Relaxed structures from a DFT study of BHBr2 adsorbed on Mo(111)

They can include metastable forms and reference structures, such as a clean host or a free molecule. Learned potentials proposed many of the starting structures, and made any amorphous part.

A slab (BBr2HMo84), relaxed in rev-vdW-DF2 with the first 42 atoms held:
88
Lattice="11.7814 0 0 -5.8907 10.203 0 0 0 25" pbc="T T F"
Mo 9.257 0.486 6
Mo 1.683 1.943 6
Mo 5.891 3.401 6
Mo -1.683 4.859 6
Mo 2.525 6.316 6
Mo 6.732 7.774 6
Mo -0.841 9.231 6
Mo 6.732 0.972 6.909
Mo -0.841 2.429 6.909
Mo 3.366 3.887 6.909
Mo 7.574 5.344 6.909
Mo 0 6.802 6.909
Mo 4.208 8.26 6.909
Mo -3.366 9.717 6.909
Mo 0 0 7.818
Mo 4.208 1.458 7.818
Mo 8.415 2.915 7.818
Mo 0.842 4.373 7.818
Mo 5.049 5.83 7.818
Mo -2.525 7.288 7.818
Mo 1.683 8.745 7.818
Mo 9.257 0.486 8.727
Mo 1.683 1.943 8.727
Mo 5.891 3.401 8.727
Mo -1.683 4.859 8.727
Mo 2.525 6.316 8.727
Mo 6.732 7.774 8.727
Mo -0.841 9.231 8.727
Mo 6.732 0.972 9.636
Mo -0.841 2.429 9.636
Mo 3.366 3.887 9.636
Mo 7.574 5.344 9.636
Mo 0 6.802 9.636
Mo 4.208 8.26 9.636
Mo -3.366 9.717 9.636
Mo 0 0 10.545
Mo 4.208 1.458 10.545
Mo 8.415 2.915 10.545
Mo 0.842 4.373 10.545
Mo 5.049 5.83 10.545
Mo -2.525 7.288 10.545
Mo 1.683 8.745 10.545
Mo 9.258 0.486 11.47
Mo 1.683 1.94 11.469
Mo 5.892 3.402 11.474
Mo -1.687 4.853 11.459
Mo 2.529 6.317 11.462
Mo 6.727 7.773 11.468
Mo -0.842 9.235 11.462
Mo -0.003 6.79 12.317
Mo 6.736 0.96 12.399
Mo -0.838 2.428 12.401
Mo 3.361 3.882 12.4
Mo 7.576 5.344 12.406
Mo 4.201 8.259 12.404
Mo -3.369 9.703 12.4
Mo 4.203 1.459 13.296
Mo 8.408 2.913 13.3
Mo 0.832 4.387 13.263
Mo 5.05 5.827 13.303
Mo -2.514 7.277 13.256
Mo 1.666 8.725 13.293
Mo 5.886 10.2 13.3
Mo -1.689 4.859 14.245
Mo 2.513 6.313 14.242
Mo -0.854 9.221 14.217
Mo 9.242 0.471 14.285
Mo 1.663 1.962 14.278
Mo 5.885 3.393 14.294
Mo 6.747 7.76 14.277
Mo 6.73 0.933 15.032
Mo -0.833 2.452 15.027
Mo 3.329 3.894 15.028
Mo 7.601 5.372 15.043
Mo -0.023 6.801 15.001
Mo 4.179 8.257 15.032
Mo -3.36 9.69 15.018
Mo 4.189 1.457 15.735
Mo 8.405 2.903 15.74
Mo 5.047 5.829 15.743
Mo 5.876 10.2 15.738
Mo 0.853 4.36 15.827
Mo -2.474 7.295 15.85
Mo 1.656 8.759 15.828
B 0.022 7.337 17.18
H 0.81 8.225 17.609
Br 0.699 5.571 18.204
Br -1.756 7.901 18.286

A slab (BBr2HMo84), relaxed in rev-vdW-DF2 with the first 42 atoms held:
88
Lattice="11.7814 0 0 -5.8907 10.203 0 0 0 25" pbc="T T F"
Mo 9.257 0.486 6
Mo 1.683 1.943 6
Mo 5.891 3.401 6
Mo -1.683 4.859 6
Mo 2.525 6.316 6
Mo 6.732 7.774 6
Mo -0.841 9.231 6
Mo 6.732 0.972 6.909
Mo -0.841 2.429 6.909
Mo 3.366 3.887 6.909
Mo 7.574 5.344 6.909
Mo 0 6.802 6.909
Mo 4.208 8.26 6.909
Mo -3.366 9.717 6.909
Mo 0 0 7.818
Mo 4.208 1.458 7.818
Mo 8.415 2.915 7.818
Mo 0.842 4.373 7.818
Mo 5.049 5.83 7.818
Mo -2.525 7.288 7.818
Mo 1.683 8.745 7.818
Mo 9.257 0.486 8.727
Mo 1.683 1.943 8.727
Mo 5.891 3.401 8.727
Mo -1.683 4.859 8.727
Mo 2.525 6.316 8.727
Mo 6.732 7.774 8.727
Mo -0.841 9.231 8.727
Mo 6.732 0.972 9.636
Mo -0.841 2.429 9.636
Mo 3.366 3.887 9.636
Mo 7.574 5.344 9.636
Mo 0 6.802 9.636
Mo 4.208 8.26 9.636
Mo -3.366 9.717 9.636
Mo 0 0 10.545
Mo 4.208 1.458 10.545
Mo 8.415 2.915 10.545
Mo 0.842 4.373 10.545
Mo 5.049 5.83 10.545
Mo -2.525 7.288 10.545
Mo 1.683 8.745 10.545
Mo 9.255 0.481 11.464
Mo 1.685 1.94 11.461
Mo 5.886 3.402 11.467
Mo -1.687 4.864 11.46
Mo 2.527 6.32 11.47
Mo 6.731 7.774 11.47
Mo -0.844 9.23 11.474
Mo -0.85 2.429 12.319
Mo 6.732 0.97 12.4
Mo 3.357 3.886 12.401
Mo 7.571 5.333 12.399
Mo 0 6.791 12.406
Mo 4.211 8.258 12.406
Mo -3.376 9.709 12.399
Mo 11.767 0.017 13.293
Mo 4.203 1.452 13.295
Mo 8.426 2.908 13.266
Mo 0.823 4.361 13.256
Mo 5.045 5.83 13.299
Mo -2.53 7.287 13.302
Mo 1.673 8.74 13.302
Mo 9.251 0.486 14.247
Mo 1.674 1.946 14.218
Mo -1.689 4.85 14.245
Mo 5.91 3.397 14.274
Mo 2.498 6.298 14.276
Mo 6.715 7.782 14.287
Mo -0.856 9.227 14.294
Mo 6.746 0.987 15.029
Mo -0.835 2.433 15.002
Mo 3.336 3.881 15.017
Mo 7.581 5.312 15.028
Mo 0 6.752 15.039
Mo 4.21 8.275 15.034
Mo -3.406 9.724 15.034
Mo 4.206 1.456 15.736
Mo 5.042 5.828 15.738
Mo -2.542 7.285 15.741
Mo 1.673 8.731 15.741
Mo 0.014 0 15.83
Mo 8.387 2.895 15.827
Mo 0.811 4.313 15.844
B -0.39 2.121 17.181
H -0.015 0.995 17.612
Br 9.511 2.404 18.199
Br 0.97 3.387 18.286
